Relaxed structures: P-3m1 La2O3(01-11) on P-3m1 Nd2O3(01-11)

1 cell of La2O3(01-11) on 1 of Nd2O3(01-11), with [2-1-10] along [2-1-10]; the film is strained by −1.7% and −2.1% in the plane and +3.1% along its normal. The learned potential PET-MAD placed the film on the substrate, for up to three pairs of terminations. DFT then relaxed up to 6 Å on each side of the interface, with the rest of the substrate held and the rest of the film rigid, and the same atoms of each slab alone.

The interface (14 La, 14 Nd and 42 O atoms), relaxed in r2SCAN+rVV10:
70
Lattice="3.8412 0 0 1.9206 6.8462 0 0 0 56" pbc="T T F"
O 1.92 5.877 7.569
Nd 3.838 4.708 8.21
O 1.922 2.781 8.604
Nd 3.84 1.029 8.731
O 3.842 6.766 9.443
O 3.842 4.23 10.497
Nd 1.92 3.062 11.186
O 3.841 1.26 11.38
Nd 3.842 6.3 11.726
O 1.923 5.154 12.405
O 1.921 2.55 13.559
Nd 3.841 1.449 14.216
O 3.841 6.465 14.467
Nd 1.921 4.635 14.719
O 3.841 3.535 15.376
O 3.841 0.933 16.466
Nd 3.841 6.679 17.124
O 1.921 4.849 17.375
Nd 3.841 3.019 17.626
O 1.921 1.919 18.283
O 3.841 6.163 19.374
Nd 1.921 5.063 20.031
O 3.841 3.233 20.282
Nd 1.921 1.403 20.534
O 3.841 0.302 21.191
O 1.92 4.548 22.289
Nd 3.841 3.449 22.962
O 1.921 1.619 23.21
Nd 1.921 6.642 23.452
O 3.841 5.535 24.118
O 3.841 2.944 25.224
Nd 1.92 1.838 25.901
O 3.841 0.02 26.105
Nd 3.841 5.032 26.367
O 1.921 3.935 27.061
O 1.92 1.337 28.172
La 3.841 0.183 28.888
O 3.842 5.236 29.061
La 1.921 3.439 29.357
O 3.842 2.301 30.113
O 1.921 6.487 31.202
La 3.841 5.351 31.972
O 1.921 3.56 32.206
La 3.842 1.762 32.407
O 1.921 0.613 33.151
O 3.842 4.836 34.274
La 1.921 3.698 35.025
O 3.842 1.903 35.242
La 1.921 0.109 35.457
O 1.921 5.816 36.209
O 1.921 3.205 37.331
La 3.842 2.067 38.082
O 1.921 0.272 38.299
La 1.921 5.324 38.514
O 3.841 4.185 39.266
O 3.842 1.574 40.388
La 1.921 0.436 41.14
O 1.921 5.487 41.357
La 3.842 3.693 41.572
O 1.921 2.554 42.324
O 3.843 6.768 43.423
La 1.921 5.627 44.136
O 3.842 3.846 44.501
La 1.92 2.031 44.658
O 3.842 0.855 45.34
O 1.922 5.179 46.414
La 3.841 4.063 47.12
O 1.921 2.314 47.241
La 3.839 0.387 47.639
O 3.842 6.069 48.282

The slab of P-3m1 Nd2O3(01-11) alone (14 Nd and 21 O atoms), relaxed in r2SCAN+rVV10:
35
Lattice="3.8412 0 0 1.9206 6.8462 0 0 0 33.6" pbc="T T F"
O 1.92 5.877 6.992
Nd 3.838 4.708 7.633
O 1.922 2.781 8.027
Nd 3.84 1.029 8.154
O 3.842 6.766 8.866
O 3.842 4.23 9.921
Nd 1.92 3.062 10.61
O 3.841 1.26 10.803
Nd 3.842 6.3 11.149
O 1.923 5.154 11.828
O 1.921 2.55 12.982
Nd 3.841 1.449 13.639
O 3.841 6.465 13.891
Nd 1.921 4.635 14.142
O 3.841 3.535 14.799
O 3.841 0.933 15.89
Nd 3.841 6.679 16.547
O 1.921 4.849 16.798
Nd 3.841 3.019 17.049
O 1.921 1.919 17.707
O 3.841 6.163 18.797
Nd 1.921 5.063 19.454
O 3.841 3.233 19.706
Nd 1.921 1.403 19.957
O 3.841 0.302 20.614
O 1.921 4.523 21.696
Nd 3.841 3.429 22.353
O 1.921 1.601 22.695
Nd 1.921 6.606 22.902
O 3.842 5.478 23.545
O 3.841 2.922 24.584
Nd 1.92 1.824 25.244
O 3.842 0.096 25.396
Nd 3.841 4.928 25.771
O 1.921 3.832 26.422

The strained slab of P-3m1 La2O3(01-11) alone (14 La and 21 O atoms), relaxed in r2SCAN+rVV10:
35
Lattice="3.8412 0 0 1.9206 6.8462 0 0 0 33.6" pbc="T T F"
O 1.923 1.418 6.773
La 3.844 0.274 7.435
O 3.843 5.182 7.822
La 1.923 3.441 7.942
O 3.844 2.321 8.652
O 1.923 6.62 9.733
La 3.843 5.457 10.429
O 1.923 3.633 10.581
La 3.843 1.854 10.942
O 1.923 0.719 11.678
O 3.842 4.908 12.777
La 1.922 3.769 13.528
O 3.842 1.974 13.745
La 1.922 0.18 13.96
O 1.922 5.888 14.712
O 1.922 3.277 15.834
La 3.842 2.138 16.585
O 1.922 0.344 16.802
La 1.922 5.396 17.017
O 3.842 4.257 17.769
O 3.842 1.646 18.892
La 1.922 0.508 19.643
O 1.922 5.559 19.86
La 3.842 3.765 20.075
O 1.922 2.626 20.827
O 3.844 6.84 21.926
La 1.922 5.698 22.639
O 3.843 3.917 23.004
La 1.92 2.102 23.161
O 3.843 0.926 23.843
O 1.923 5.251 24.917
La 3.842 4.134 25.623
O 1.922 2.386 25.744
La 3.84 0.459 26.142
O 3.842 6.14 26.785
